Relaxed structures: Zr6RuTe2

In Zr6RuTe2, one Te atom in 6 was replaced by P, Se or I. All runs used one cell of 27 atoms, in which the atoms and the lattice relaxed.

Zr6RuTe2 (P31m), relaxed in r2SCAN:
{"group": "P31m", "cell": {"a": 7.876, "c": 3.632}, "sites": [["Ru", "1a", 0, 0, 0.0001], ["Te", "2b", "1/3", "2/3", 0.5], ["Zr", "3c", 0, 0.2471, 0.4999], ["Zr", "3c", 0, 0.5927, 0.0001]]}

Zr6RuTe2 (started in P31m), relaxed in PBEsol:
{"group": "P-62m", "cell": {"a": 7.801, "c": 3.582}, "sites": [["Ru", "1b", 0, 0, 0.5], ["Te", "2c", "1/3", "2/3", 0], ["Zr", "3f", 0, 0.2486, 0], ["Zr", "3g", 0, 0.5943, 0.5]]}

Zr6RuTe2 (P31m), relaxed in HSE06:
{"group": "P31m", "cell": {"a": 7.853, "c": 3.6}, "sites": [["Ru", "1a", 0, 0, 0.9999], ["Te", "2b", "1/3", "2/3", 0.5], ["Zr", "3c", 0, 0.4074, 0.9999], ["Zr", "3c", 0, 0.753, 0.5001]]}

P substituting for Te in Zr6RuTe2 (P31m), 1 in 6, relaxed in r2SCAN:
{"group": "R3", "cell": {"a": 13.534, "c": 10.864}, "sites": [["P", "3a", 0, 0, 0.8334], ["Ru", "9b", 0.0003, 0.6667, 0.6666], ["Te", "3a", 0, 0, 0.1668], ["Te", "3a", 0, 0, 0.5002], ["Te", "9b", 0.0013, 0.3341, 0.1667], ["Zr", "9b", 0.0589, 0.1883, 0.6753], ["Zr", "9b", 0.0597, 0.1882, 0.9914], ["Zr", "9b", 0.062, 0.1975, 0.3335], ["Zr", "9b", 0.1643, 0.748, 0.1669], ["Zr", "9b", 0.165, 0.7496, 0.8316], ["Zr", "9b", 0.1685, 0.7469, 0.5012]]}

P substituting for Te in Zr6RuTe2 (P31m), 1 in 6, relaxed in PBEsol:
{"group": "R3", "cell": {"a": 13.402, "c": 10.725}, "sites": [["P", "3a", 0, 0, 0.8333], ["Ru", "9b", 0.0003, 0.6672, 0.6665], ["Te", "3a", 0, 0, 0.1674], ["Te", "3a", 0, 0, 0.4997], ["Te", "9b", 0.0009, 0.3341, 0.1668], ["Zr", "9b", 0.0594, 0.1882, 0.6745], ["Zr", "9b", 0.0599, 0.1879, 0.9924], ["Zr", "9b", 0.0631, 0.1982, 0.3334], ["Zr", "9b", 0.1652, 0.7486, 0.1663], ["Zr", "9b", 0.1658, 0.7501, 0.8322], ["Zr", "9b", 0.1695, 0.747, 0.5012]]}

P substituting for Te in Zr6RuTe2 (P31m), 1 in 6, relaxed in HSE06:
{"group": "R3", "cell": {"a": 13.504, "c": 10.768}, "sites": [["P", "3a", 0, 0, 0.1669], ["Ru", "9b", 0.0004, 0.6661, 0], ["Te", "3a", 0, 0, 0.4994], ["Te", "3a", 0, 0, 0.834], ["Te", "9b", 0.0015, 0.334, 0.4999], ["Zr", "9b", 0.0594, 0.1889, 0.0095], ["Zr", "9b", 0.0603, 0.1889, 0.3237], ["Zr", "9b", 0.0616, 0.197, 0.6668], ["Zr", "9b", 0.1643, 0.748, 0.5011], ["Zr", "9b", 0.165, 0.7494, 0.1644], ["Zr", "9b", 0.1678, 0.7473, 0.8345]]}

Se substituting for Te in Zr6RuTe2 (P31m), 1 in 6, relaxed in r2SCAN:
{"group": "R3", "cell": {"a": 13.572, "c": 10.859}, "sites": [["Ru", "9b", 0.0001, 0.6671, 0.6667], ["Se", "3a", 0, 0, 0.8333], ["Te", "3a", 0, 0, 0.1663], ["Te", "3a", 0, 0, 0.5004], ["Te", "9b", 0.0009, 0.334, 0.1667], ["Zr", "9b", 0.0601, 0.1929, 0.6706], ["Zr", "9b", 0.0603, 0.193, 0.9962], ["Zr", "9b", 0.0618, 0.1974, 0.3333], ["Zr", "9b", 0.1646, 0.7483, 0.1666], ["Zr", "9b", 0.165, 0.7495, 0.8325], ["Zr", "9b", 0.167, 0.748, 0.5008]]}

Se substituting for Te in Zr6RuTe2 (P31m), 1 in 6, relaxed in PBEsol:
{"group": "R3", "cell": {"a": 13.441, "c": 10.716}, "sites": [["Ru", "9b", 0.0002, 0.6674, 0.9999], ["Se", "3a", 0, 0, 0.1665], ["Te", "3a", 0, 0, 0.5003], ["Te", "3a", 0, 0, 0.8332], ["Te", "9b", 0.0007, 0.3339, 0.5001], ["Zr", "9b", 0.0608, 0.1929, 0.0038], ["Zr", "9b", 0.061, 0.1927, 0.3297], ["Zr", "9b", 0.0631, 0.1983, 0.6667], ["Zr", "9b", 0.1655, 0.7489, 0.4996], ["Zr", "9b", 0.1658, 0.75, 0.1661], ["Zr", "9b", 0.168, 0.7483, 0.8341]]}

Se substituting for Te in Zr6RuTe2 (P31m), 1 in 6, relaxed in HSE06:
{"group": "R3", "cell": {"a": 13.536, "c": 10.768}, "sites": [["Ru", "9b", 0.0002, 0.6663, 0.6667], ["Se", "3a", 0, 0, 0.1667], ["Te", "3a", 0, 0, 0.4997], ["Te", "3a", 0, 0, 0.8337], ["Te", "9b", 0.0009, 0.334, 0.5], ["Zr", "9b", 0.0602, 0.1932, 0.0039], ["Zr", "9b", 0.0604, 0.1931, 0.3295], ["Zr", "9b", 0.0618, 0.1976, 0.6667], ["Zr", "9b", 0.1645, 0.7484, 0.5], ["Zr", "9b", 0.165, 0.7495, 0.1659], ["Zr", "9b", 0.1667, 0.748, 0.8339]]}

I substituting for Te in Zr6RuTe2 (P31m), 1 in 6, relaxed in r2SCAN:
{"group": "R3", "cell": {"a": 13.652, "c": 10.891}, "sites": [["I", "3a", 0, 0, 0.8334], ["Ru", "9b", 0.0001, 0.6663, 0.3332], ["Te", "3a", 0, 0, 0.1664], ["Te", "3a", 0, 0, 0.5004], ["Te", "9b", 0.0001, 0.3336, 0.8334], ["Zr", "9b", 0.062, 0.1978, 0.3334], ["Zr", "9b", 0.0622, 0.1994, 0.6659], ["Zr", "9b", 0.0623, 0.1993, 0.0009], ["Zr", "9b", 0.1647, 0.7499, 0.4998], ["Zr", "9b", 0.1647, 0.7492, 0.8338], ["Zr", "9b", 0.1647, 0.7491, 0.1663]]}

I substituting for Te in Zr6RuTe2 (P31m), 1 in 6, relaxed in PBEsol:
{"group": "R3", "cell": {"a": 13.52, "c": 10.745}, "sites": [["I", "3a", 0, 0, 0.1666], ["Ru", "9b", 0.0004, 0.667, 0.9999], ["Te", "3a", 0, 0, 0.4996], ["Te", "3a", 0, 0, 0.8338], ["Te", "9b", 0.0002, 0.3337, 0.1667], ["Zr", "9b", 0.063, 0.1981, 0.6667], ["Zr", "9b", 0.0634, 0.2001, 0.9994], ["Zr", "9b", 0.0635, 0.1998, 0.3339], ["Zr", "9b", 0.1656, 0.7496, 0.4998], ["Zr", "9b", 0.1657, 0.7503, 0.8332], ["Zr", "9b", 0.1657, 0.7496, 0.1671]]}

I substituting for Te in Zr6RuTe2 (P31m), 1 in 6, relaxed in HSE06:
{"group": "R3", "cell": {"a": 13.605, "c": 10.799}, "sites": [["I", "3a", 0, 0, 0.8333], ["Ru", "9b", 0.0001, 0.6664, 0.3332], ["Te", "3a", 0, 0, 0.1666], ["Te", "3a", 0, 0, 0.5002], ["Te", "9b", 0.0001, 0.3336, 0.8334], ["Zr", "9b", 0.0618, 0.1977, 0.3334], ["Zr", "9b", 0.0619, 0.1988, 0.0008], ["Zr", "9b", 0.0619, 0.1991, 0.666], ["Zr", "9b", 0.1646, 0.7498, 0.4998], ["Zr", "9b", 0.1646, 0.7492, 0.8339], ["Zr", "9b", 0.1646, 0.7491, 0.1663]]}
